Relaxed point defects in BaGa4O7 (C2/c)

Each is one defect in a periodic cell, named by the atoms that it adds and removes. Nearby atoms may have rearranged, and its site needn't be the most stable one. Unless it was free, the lattice is the bulk crystal's, which may come from another functional.

Ge in place of one Ga atom (Ba8Ga31GeO56, atomic moments summing to 0.7 μB), loosely relaxed in HSE06:
96
Lattice="-1.4555 9.4102 5.6001 -1.4555 -9.4102 5.6001 12.2077 0 5.5943" pbc="T T T"
Ga 1.967 -0.725 1.683
O 3.753 -0.611 2.195
O 0.959 -0.085 3.104
O 0.125 2.42 3.931
Ga 4.195 -0.69 4.032
O -1.089 -4.461 4.218
Ba -1.002 -1.738 4.173
O 5.769 0.195 4.195
Ga 7.389 -0.602 4.336
Ga 0.517 -5.292 4.354
Ga 0.4 4.157 4.371
Ge 1.299 1.063 4.502
O 4.05 -2.387 4.59
O 2.998 0.289 5.065
O 3.754 -5.127 5.341
O 10.633 -0.283 5.327
O 3.776 4.306 5.338
O 0.252 0.315 5.806
O 0.916 -5.282 6.2
O 7.81 -0.541 6.172
O 0.922 4.242 6.186
O 0.044 -2.433 6.566
O 6.88 2.271 6.567
Ga 9.572 -0.788 6.732
Ga 2.678 3.807 6.715
O -0.086 7.084 6.681
Ga 2.687 -5.566 6.756
Ga 3.441 0.517 6.864
Ba -1.744 1.838 6.933
Ba 4.998 -2.941 7.021
O 5.07 -0.246 7.043
Ba 11.82 1.843 6.955
O -1.818 4.525 7.012
Ba 4.967 6.463 7.024
Ga -0.215 -4.11 7.15
Ga 0.545 -0.832 7.248
Ga 6.67 0.587 7.154
Ga -0.219 5.366 7.188
Ga 7.312 -5.521 7.255
Ga 7.31 3.89 7.261
O 10.034 -2.388 7.444
O 3.118 2.194 7.422
O 3.105 -7.178 7.475
O 9.072 -5.197 7.811
O 2.301 -0.636 7.83
O 9.072 4.201 7.807
O 3.028 -4.395 8.14
O 9.894 0.382 8.122
O 3.042 4.934 8.128
O -0.537 -0.298 8.624
O 6.248 -5.056 8.671
O 6.238 4.357 8.668
O 0.2 -4.259 8.988
O 7.077 0.534 8.99
O 0.213 5.29 9.023
O -0.665 2.457 9.33
O 6.148 7.132 9.339
O 6.133 -2.288 9.359
Ga 8.839 0.862 9.539
Ga 2.006 5.444 9.542
Ga 9.496 -5.253 9.644
Ga 1.964 -3.942 9.558
Ga 9.473 4.157 9.648
Ga 2.683 -0.65 9.673
Ba 4.305 -6.526 9.801
Ba -2.532 -1.714 9.809
O 4.292 0.171 9.814
Ba 4.286 2.866 9.785
O 11.045 5.056 9.809
Ga 5.924 -0.606 9.939
Ga -0.205 0.85 10.033
Ga 6.577 -3.892 10.065
Ga 6.564 5.525 10.061
O 9.241 -6.933 10.224
O 2.37 -2.319 10.267
O 9.151 2.496 10.255
O 8.348 -4.125 10.619
O 1.553 0.541 10.606
O 8.329 5.297 10.621
O 9.23 -0.293 10.93
O 5.5 -4.37 11.465
O -1.27 0.387 11.454
O 5.495 5.039 11.46
O 6.371 -0.519 11.769
O 5.397 2.279 12.162
Ga 8.141 -0.766 12.327
Ga 1.967 0.579 12.448
Ga 8.776 5.339 12.444
Ga 8.765 -4.058 12.456
O 10.368 -4.89 12.612
O 3.581 -0.228 12.594
Ga 5.195 0.588 12.733
O 8.564 -2.376 13.041
O 8.467 0.403 13.718
O 5.619 0.542 14.569
Ga 7.378 0.862 15.116

V in place of one Ga atom (Ba8Ga31O56V, charge +2), loosely relaxed in r2SCAN:
96
Lattice="-1.4555 9.4102 5.6001 -1.4555 -9.4102 5.6001 12.2077 0 5.5943" pbc="T T T"
Ga 1.906 -0.791 1.643
O 3.604 -0.501 2.299
O 0.846 -0.272 3.208
O 5.701 0.197 4.039
O 0.822 2.344 3.984
O -1.005 -4.495 4.077
Ga 4.09 -0.619 4.141
O -0.993 4.88 4.051
Ga 0.597 -5.305 4.365
Ga 7.303 -0.607 4.381
Ga 0.614 4.175 4.407
V 1.179 0.762 4.547
O 3.8 -2.279 4.723
O 2.814 0.53 5.057
O 3.913 4.289 5.341
O 3.919 -5.058 5.357
O 10.454 -0.268 5.389
O 0.134 0.341 5.843
O 1.046 -5.207 6.181
O 7.641 -0.68 6.238
O 1.065 4.252 6.197
O 6.985 2.222 6.493
O -0.029 -2.405 6.551
O -0.093 7.029 6.626
Ga 2.812 -5.476 6.757
Ga 9.426 -0.872 6.78
O 4.979 -0.193 6.761
Ga 2.83 3.924 6.77
O -1.739 -4.926 6.869
Ba 5.182 -2.932 6.932
O -1.716 4.475 6.869
Ba 11.608 1.839 7.017
Ba 5.198 6.488 6.951
Ga -0.138 -4.117 7.141
Ga 6.589 0.596 7.147
Ga 7.468 -5.561 7.175
Ga 7.458 3.843 7.169
Ga -0.141 5.31 7.193
Ga 3.446 0.564 7.307
O 9.958 -2.486 7.432
Ga 0.37 -0.867 7.383
O 3.135 -7.1 7.507
O 3.107 2.298 7.539
O 9.254 4.018 7.699
O 2.105 -0.57 7.92
O 3.199 -4.319 8.148
O 9.758 0.268 8.2
O 3.19 5.092 8.157
O 6.43 -4.999 8.575
O 6.417 4.388 8.577
O -0.769 -0.338 8.693
O 6.878 -8.746 9.025
O 0.339 -4.266 8.955
O 6.889 0.668 9.019
O 0.313 5.217 8.998
O 6.187 -2.219 9.304
O -0.732 2.418 9.345
O 6.248 7.184 9.309
O 4.163 0.18 9.441
Ga 9.579 -5.299 9.577
Ga 2.1 -3.949 9.556
Ga 8.685 0.847 9.575
Ga 9.579 4.09 9.571
Ga 2.074 5.498 9.56
Ba 4.48 -6.491 9.729
Ga 2.538 -0.64 9.796
Ba 4.445 2.972 9.781
Ba 10.847 -1.877 9.862
Ga 5.793 -0.579 9.931
Ga 6.725 -3.827 9.973
Ga 6.745 5.562 9.97
Ga -0.381 0.819 10.108
O 9.218 -6.938 10.233
O 9.271 2.443 10.229
O 2.373 -2.333 10.344
O 8.527 -4.014 10.493
O 8.538 5.365 10.499
O 1.367 0.504 10.689
O 8.999 -0.301 10.989
O 5.694 -4.389 11.379
O 5.7 5.015 11.373
O -1.47 0.411 11.543
O 6.133 -0.637 11.791
O 5.483 2.236 12.116
Ga 8.844 -4.11 12.373
Ga 7.919 -0.871 12.358
O 3.483 -0.179 12.35
Ga 8.871 5.287 12.377
Ga 1.85 0.627 12.517
Ba 10.122 1.831 12.702
Ga 5.075 0.607 12.766
O 8.466 -2.476 13.027
O 7.81 4.011 13.298
O 8.234 0.272 13.777
Ga 7.207 0.868 15.169
Ba 9.425 -1.816 15.45

V in place of one Ga atom (Ba8Ga31O56V, atomic moments summing to 1.8 μB), loosely relaxed in r2SCAN:
96
Lattice="-1.4555 9.4102 5.6001 -1.4555 -9.4102 5.6001 12.2077 0 5.5943" pbc="T T T"
Ba -0.336 1.771 1.369
Ga 1.954 -0.854 1.625
O 3.733 -0.6 2.16
O 0.883 -0.347 3.024
O 0.712 2.414 3.725
Ga 4.122 -0.609 4.01
V 0.429 4.197 4.076
Ba -1.077 -1.799 4.162
O 5.727 0.223 4.181
Ga 0.529 -5.307 4.305
Ga 7.34 -0.588 4.35
Ga 1.215 0.818 4.43
O -1.116 -4.533 4.515
O 3.881 -2.28 4.633
O 2.992 0.57 4.959
O 3.781 -5.054 5.313
O 10.596 -0.342 5.333
O 3.782 4.361 5.329
O 0.146 0.333 5.833
O 0.889 4.11 6.092
O 0.95 -5.322 6.174
O 7.745 -0.566 6.195
O 0.077 -2.43 6.447
O 6.89 2.278 6.541
O 0.009 6.96 6.52
Ga 2.728 -5.541 6.73
Ga 9.519 -0.812 6.741
Ga 2.635 3.879 6.688
Ga 3.387 0.605 6.805
Ba 5.006 -2.89 6.999
O 5.005 -0.203 6.982
Ba -1.791 1.805 6.965
Ba 4.987 6.488 7
Ga -0.146 -4.096 7.064
Ga -0.213 5.254 7.07
Ga 0.502 -0.839 7.22
Ga 6.618 0.607 7.155
Ga 7.311 -5.528 7.262
Ga 7.324 3.89 7.256
O -1.87 4.5 7.257
O 3.159 -7.157 7.444
O -1.779 -4.886 7.443
O 3.105 2.27 7.42
O 9.942 -2.426 7.46
O 9.085 -5.256 7.824
O 2.278 -0.588 7.769
O 9.107 4.133 7.815
O 3.087 -4.382 8.128
O 9.883 0.367 8.124
O 3.019 5.032 8.101
O -0.568 -0.366 8.63
O 6.276 -5.058 8.697
O 6.255 4.357 8.67
O 0.272 -4.027 8.92
O 7.033 0.573 8.994
O 0.192 5.272 8.958
O 6.206 -2.272 9.34
O -0.691 2.419 9.311
O 6.126 7.146 9.341
Ga 2.02 -3.876 9.535
Ga 8.807 0.825 9.537
Ga 1.962 5.52 9.516
Ga 9.503 -5.311 9.649
Ga 2.693 -0.596 9.614
Ga 9.425 4.122 9.665
Ba 4.289 -6.503 9.795
O 4.306 0.218 9.786
Ba 4.268 2.899 9.765
Ga 5.916 -0.605 9.958
Ga -0.221 0.811 10.017
Ga 6.622 -3.88 10.079
O 10.99 4.95 10.091
Ga 6.544 5.536 10.065
O 2.484 -2.267 10.241
O 9.24 -6.982 10.261
O 9.189 2.444 10.27
O 1.556 0.573 10.568
O 8.307 5.281 10.631
O 8.398 -4.163 10.664
O 9.169 -0.347 10.923
O -1.29 0.323 11.428
O 5.534 -4.342 11.477
O 5.487 5.05 11.476
O 6.323 -0.573 11.802
O 5.421 2.274 12.135
Ga 8.103 -0.82 12.337
Ga 1.953 0.585 12.418
Ga 8.76 5.313 12.449
Ga 8.82 -4.12 12.497
O 3.568 -0.226 12.585
Ga 5.178 0.597 12.745
O 8.561 -2.43 13.057
O 8.432 0.353 13.732
O 5.568 0.576 14.595
Ga 7.344 0.823 15.133
Ba 9.654 -1.769 15.396

V in place of one Ga atom (Ba8Ga31O56V, charge +1, atomic moments summing to 0.9 μB), loosely relaxed in r2SCAN:
96
Lattice="-1.4555 9.4102 5.6001 -1.4555 -9.4102 5.6001 12.2077 0 5.5943" pbc="T T T"
Ga 1.835 -0.783 1.691
O 3.574 -0.511 2.288
O 0.743 -0.281 3.149
O 0.824 2.438 3.836
O -0.983 -4.501 4.025
O -0.997 4.929 3.999
Ga 4.05 -0.616 4.114
O 5.658 0.215 4.17
Ga 0.613 -5.325 4.33
Ga 0.614 4.204 4.346
Ga 7.269 -0.597 4.398
V 1.097 0.841 4.533
O 3.862 -2.301 4.7
O 2.836 0.49 5.086
O 3.925 -5.099 5.312
O 3.92 4.315 5.304
O 10.448 -0.281 5.399
O 0.078 0.329 5.894
O 1.068 -5.207 6.142
O 1.069 4.287 6.143
O 7.622 -0.653 6.26
O -0.026 -2.417 6.539
O 6.934 2.231 6.534
O -0.136 7.03 6.627
Ga 2.83 -5.51 6.724
Ga 2.828 3.938 6.727
O -1.717 -4.943 6.834
Ga 9.411 -0.871 6.787
O -1.719 4.461 6.809
Ba 5.185 -2.916 6.947
O 4.938 -0.206 6.949
Ga 3.319 0.604 6.949
Ba 5.189 6.505 6.941
Ba 11.642 1.813 7.022
Ga -0.116 -4.126 7.107
Ga 7.449 -5.566 7.194
Ga 6.55 0.602 7.196
Ga 7.447 3.848 7.192
Ga -0.147 5.307 7.159
O 9.928 -2.492 7.434
Ga 0.382 -0.864 7.356
O 3.15 -7.125 7.49
O 3.131 2.309 7.473
O 9.243 4.034 7.713
O 2.124 -0.501 7.887
O 3.206 -4.329 8.103
O 3.196 5.105 8.115
O 9.757 0.267 8.204
O 6.419 -5.01 8.6
O 6.405 4.399 8.593
O -0.749 -0.384 8.703
O 0.355 -4.222 8.921
O 0.336 5.179 8.956
O 6.881 -8.75 9.058
O 6.915 0.649 9.058
O 6.218 -2.226 9.335
O -0.739 2.388 9.346
O 6.205 7.183 9.34
Ga 2.118 -3.918 9.516
Ga 2.097 5.49 9.533
Ga 9.592 -5.302 9.586
Ga 8.706 0.843 9.59
Ga 9.586 4.102 9.586
Ba 4.469 -6.498 9.733
Ga 2.59 -0.595 9.726
O 4.216 0.217 9.741
Ba 4.446 2.917 9.745
Ba 10.909 -1.856 9.836
Ga 6.73 -3.843 9.997
Ga 5.823 -0.596 9.994
Ga 6.715 5.563 9.994
Ga -0.364 0.784 10.103
O 9.207 -6.935 10.246
O 9.288 2.446 10.231
O 2.437 -2.301 10.274
O 8.529 -4.036 10.514
O 8.51 5.35 10.511
O 1.386 0.479 10.684
O 9.026 -0.303 11.009
O 5.685 -4.396 11.394
O 5.679 5.009 11.396
O -1.465 0.396 11.529
O 6.17 -0.65 11.855
O 5.472 2.229 12.134
Ga 8.868 -4.117 12.393
Ga 7.957 -0.87 12.389
Ga 8.865 5.284 12.384
Ga 1.848 0.589 12.514
O 3.478 -0.216 12.556
Ba 10.168 1.804 12.697
Ga 5.085 0.598 12.793
O 8.478 -2.484 13.048
O 7.792 4.024 13.311
O 8.256 0.291 13.796
Ga 7.214 0.865 15.187
Ba 9.445 -1.793 15.467

V in place of one Ga atom (Ba8Ga31O56V, charge +2), relaxed in HSE06:
96
Lattice="-1.4555 9.4102 5.6001 -1.4555 -9.4102 5.6001 12.2077 0 5.5943" pbc="T T T"
Ga 2.004 -0.822 1.601
O 3.701 -0.529 2.25
O 0.967 -0.266 3.176
O 0.861 2.341 3.979
Ga 4.168 -0.628 4.08
O 5.75 0.211 4.113
O -1.063 4.87 4.149
O -1.086 -4.511 4.179
Ga 7.361 -0.603 4.347
Ga 0.53 -5.306 4.356
Ga 0.556 4.162 4.405
V 1.273 0.765 4.508
O 3.808 -2.262 4.677
O 2.904 0.553 5.006
O 3.785 -5.043 5.342
O 10.602 -0.292 5.349
O 3.785 4.291 5.331
O 0.258 0.294 5.799
O 0.953 -5.245 6.187
O 7.788 -0.557 6.175
O 0.97 4.19 6.212
O 6.869 2.277 6.529
O -0.008 -2.423 6.56
O -0.041 7.011 6.61
Ga 9.547 -0.831 6.74
Ga 2.72 -5.506 6.753
O 5.062 -0.222 6.846
Ga 2.744 3.89 6.771
Ba 11.751 1.839 6.943
Ba 5.059 -2.939 6.975
O -1.799 4.492 6.959
Ba 5.066 6.48 7
Ga -0.203 -4.124 7.138
Ga 6.668 0.605 7.121
Ga 7.345 -5.519 7.226
Ga 7.336 3.884 7.22
Ga -0.204 5.306 7.184
Ga 3.528 0.569 7.275
O 10.01 -2.446 7.412
Ga 0.475 -0.896 7.352
O 3.125 -7.119 7.474
O 3.116 2.272 7.506
O 9.127 -5.293 7.757
O 9.117 4.114 7.759
O 2.212 -0.597 7.877
O 3.069 -4.337 8.133
O 3.06 5.07 8.146
O 9.898 0.303 8.158
O 6.293 -5.016 8.63
O 6.281 4.376 8.63
O -0.629 -0.319 8.661
O 0.253 -4.237 8.968
O 7.035 0.565 8.968
O 0.215 5.256 9.004
O 6.093 -2.257 9.338
O 6.134 7.141 9.34
O -0.717 2.428 9.351
O 4.223 0.199 9.492
Ga 8.806 0.815 9.541
Ga 9.497 -5.296 9.608
Ga 2.017 -3.934 9.561
Ga 9.51 4.089 9.601
Ga 1.981 5.522 9.554
Ba 4.36 -6.486 9.778
Ba 10.975 -1.885 9.808
Ga 2.612 -0.648 9.756
Ba 4.323 2.986 9.822
Ga 5.864 -0.573 9.9
Ga 6.603 -3.855 10.025
Ga 6.624 5.535 10.02
Ga -0.28 0.837 10.071
O 9.245 -6.964 10.224
O 9.31 2.417 10.219
O 2.366 -2.321 10.312
O 8.391 -4.096 10.556
O 1.469 0.523 10.648
O 8.403 5.277 10.553
O 9.141 -0.329 10.95
O 5.554 -4.363 11.431
O 5.565 5.043 11.425
O -1.335 0.386 11.512
O 6.273 -0.521 11.734
O 5.389 2.287 12.147
Ga 8.035 -0.829 12.323
Ga 8.77 -4.103 12.408
O 3.554 -0.186 12.431
Ga 8.791 5.294 12.4
Ga 1.935 0.632 12.477
O 10.389 -4.915 12.569
Ba 10.265 1.821 12.648
Ga 5.159 0.614 12.743
O 8.499 -2.437 13.02
O 8.364 0.323 13.727
O 5.558 0.563 14.576
Ga 7.321 0.836 15.135
Ba 9.561 -1.809 15.387

V in place of one Ga atom (Ba8Ga31O56V, charge +1, atomic moments summing to 0.9 μB), relaxed in HSE06:
96
Lattice="-1.4555 9.4102 5.6001 -1.4555 -9.4102 5.6001 12.2077 0 5.5943" pbc="T T T"
Ga 1.929 -0.807 1.647
O 3.664 -0.508 2.238
O 0.863 -0.279 3.107
O 0.886 2.432 3.81
Ga 4.122 -0.624 4.054
O -1.071 -4.511 4.177
O -1.07 4.898 4.154
Ga 0.546 -5.311 4.337
O 5.707 0.205 4.262
Ga 0.559 4.177 4.345
Ga 7.329 -0.601 4.368
V 1.189 0.843 4.479
O 3.863 -2.287 4.65
O 2.925 0.508 5.034
O 3.807 -5.07 5.31
O 3.795 4.331 5.299
O 10.569 -0.305 5.37
O 0.202 0.323 5.839
O 0.975 -5.239 6.167
O 7.736 -0.578 6.217
O 0.968 4.193 6.164
O 0.014 -2.42 6.534
O 6.87 2.26 6.547
O -0.012 7.002 6.585
Ga 2.744 -5.512 6.727
Ga 2.741 3.912 6.729
Ga 9.506 -0.836 6.76
Ga 3.392 0.609 6.89
O -1.793 -4.923 6.981
Ba 5.071 -2.912 6.975
Ba 11.766 1.81 6.969
O -1.798 4.494 6.966
Ba 5.074 6.508 6.973
Ga -0.182 -4.112 7.118
O 4.989 -0.205 7.051
Ga 7.347 -5.544 7.223
Ga 6.611 0.6 7.168
Ga 7.344 3.872 7.222
Ga -0.195 5.306 7.151
Ga 0.469 -0.865 7.311
O 3.155 -7.121 7.446
O 9.986 -2.454 7.423
O 3.133 2.291 7.433
O 9.131 -5.304 7.761
O 2.217 -0.524 7.833
O 9.127 4.109 7.763
O 3.085 -4.337 8.104
O 3.073 5.081 8.109
O 9.865 0.299 8.171
O 6.302 -5.031 8.63
O 6.289 4.378 8.625
O -0.627 -0.34 8.658
O 0.256 -4.163 8.952
O 7.022 0.571 9.015
O 0.239 5.235 8.974
O 6.151 -2.261 9.347
O -0.711 2.414 9.352
O 6.139 7.146 9.354
Ga 2.031 -3.896 9.523
Ga 2.007 5.509 9.531
Ga 9.517 -5.308 9.609
Ga 8.793 0.817 9.563
Ga 9.518 4.092 9.608
Ga 2.655 -0.604 9.673
Ba 4.35 -6.499 9.769
Ba 11.024 -1.844 9.798
O 4.26 0.208 9.843
Ba 4.328 2.907 9.774
Ga 6.623 -3.872 10.026
Ga 5.879 -0.6 9.961
Ga 6.617 5.532 10.022
Ga -0.274 0.813 10.066
O 9.259 -6.973 10.227
O 2.431 -2.288 10.244
O 9.316 2.421 10.229
O 8.405 -4.122 10.566
O 1.48 0.515 10.632
O 8.397 5.268 10.559
O 9.133 -0.324 10.975
O 5.567 -4.38 11.427
O 5.567 5.022 11.426
O -1.35 0.366 11.483
O 6.279 -0.582 11.811
O 5.414 2.256 12.147
Ga 8.795 -4.116 12.416
Ga 8.049 -0.842 12.36
Ga 8.791 5.292 12.405
Ga 1.923 0.612 12.458
O 3.523 -0.206 12.65
Ba 10.283 1.809 12.653
Ga 5.146 0.593 12.761
O 8.538 -2.452 13.033
O 8.374 0.308 13.765
O 5.539 0.577 14.613
Ga 7.307 0.826 15.156
Ba 9.584 -1.793 15.412

V in place of one Ga atom (Ba8Ga31O56V, atomic moments summing to 1.9 μB), loosely relaxed in HSE06:
96
Lattice="-1.4555 9.4102 5.6001 -1.4555 -9.4102 5.6001 12.2077 0 5.5943" pbc="T T T"
Ga 1.944 -0.827 1.64
O 3.718 -0.583 2.199
O 0.869 -0.343 3.036
O 0.679 2.486 3.744
Ga 4.141 -0.627 4.041
O -1.087 -4.495 4.203
Ba -1.081 -1.782 4.196
O 5.75 0.194 4.193
Ga 0.499 4.169 4.344
Ga 0.526 -5.306 4.352
Ga 7.365 -0.604 4.355
V 1.201 0.86 4.45
O 3.93 -2.309 4.631
O 3.014 0.497 5.02
O 3.77 -5.08 5.332
O 10.598 -0.321 5.337
O 3.772 4.339 5.326
O 0.133 0.335 5.893
O 0.938 -5.263 6.192
O 7.774 -0.557 6.195
O 0.938 4.166 6.181
O 0.04 -2.432 6.548
O 0.03 6.976 6.542
O 6.871 2.27 6.554
Ga 2.707 -5.54 6.746
Ga 9.544 -0.815 6.746
Ga 2.707 3.866 6.734
Ga 3.407 0.572 6.848
O -1.819 -4.904 7.007
Ba 5.018 -2.93 7.002
O 5.027 -0.221 7.022
Ba 11.84 1.792 6.972
O -1.816 4.497 7.002
Ba 5.012 6.486 7.005
Ga -0.201 -4.105 7.145
Ga 7.318 -5.525 7.244
Ga 6.635 0.596 7.158
Ga 7.318 3.885 7.243
Ga -0.203 5.307 7.156
Ga 0.482 -0.832 7.274
O 10.001 -2.427 7.434
O 3.142 2.251 7.432
O 3.129 -7.155 7.456
O 9.089 -5.251 7.794
O 2.259 -0.577 7.814
O 9.089 4.153 7.793
O 3.048 -4.374 8.133
O 9.877 0.345 8.139
O 3.048 5.019 8.131
O 6.258 -5.051 8.655
O -0.581 -0.356 8.68
O 6.254 4.362 8.651
O 0.216 -4.132 8.986
O 7.044 0.562 8.999
O 0.216 5.257 8.993
O 6.157 7.137 9.348
O 6.152 -2.273 9.351
O -0.685 2.431 9.352
Ga 1.99 -3.895 9.544
Ga 8.816 0.83 9.546
Ga 1.991 5.499 9.543
Ga 9.503 -5.294 9.632
Ga 9.499 4.116 9.633
Ga 2.675 -0.61 9.652
Ba 4.297 -6.506 9.794
O 4.288 0.2 9.802
Ba 4.292 2.903 9.787
O 11.092 4.965 9.793
Ga 6.592 -3.887 10.046
Ga 5.905 -0.601 9.952
Ga 6.586 5.521 10.046
Ga -0.236 0.821 10.053
O 9.258 -6.967 10.23
O 2.438 -2.286 10.25
O 9.268 2.443 10.237
O 8.364 -4.143 10.598
O 1.533 0.549 10.605
O 8.354 5.259 10.6
O 9.15 -0.333 10.937
O 5.524 -4.366 11.451
O -1.298 0.352 11.463
O 5.521 5.043 11.451
O 6.314 -0.554 11.792
O 5.411 2.272 12.151
Ga 8.084 -0.813 12.342
Ga 8.776 -4.098 12.439
Ga 1.939 0.588 12.447
Ga 8.78 5.308 12.433
O 3.558 -0.211 12.594
Ba 10.383 1.788 12.6
Ga 5.171 0.598 12.75
O 8.531 -2.425 13.036
O 8.416 0.348 13.735
O 5.583 0.561 14.592
Ga 7.351 0.832 15.139
Ba 9.639 -1.761 15.396
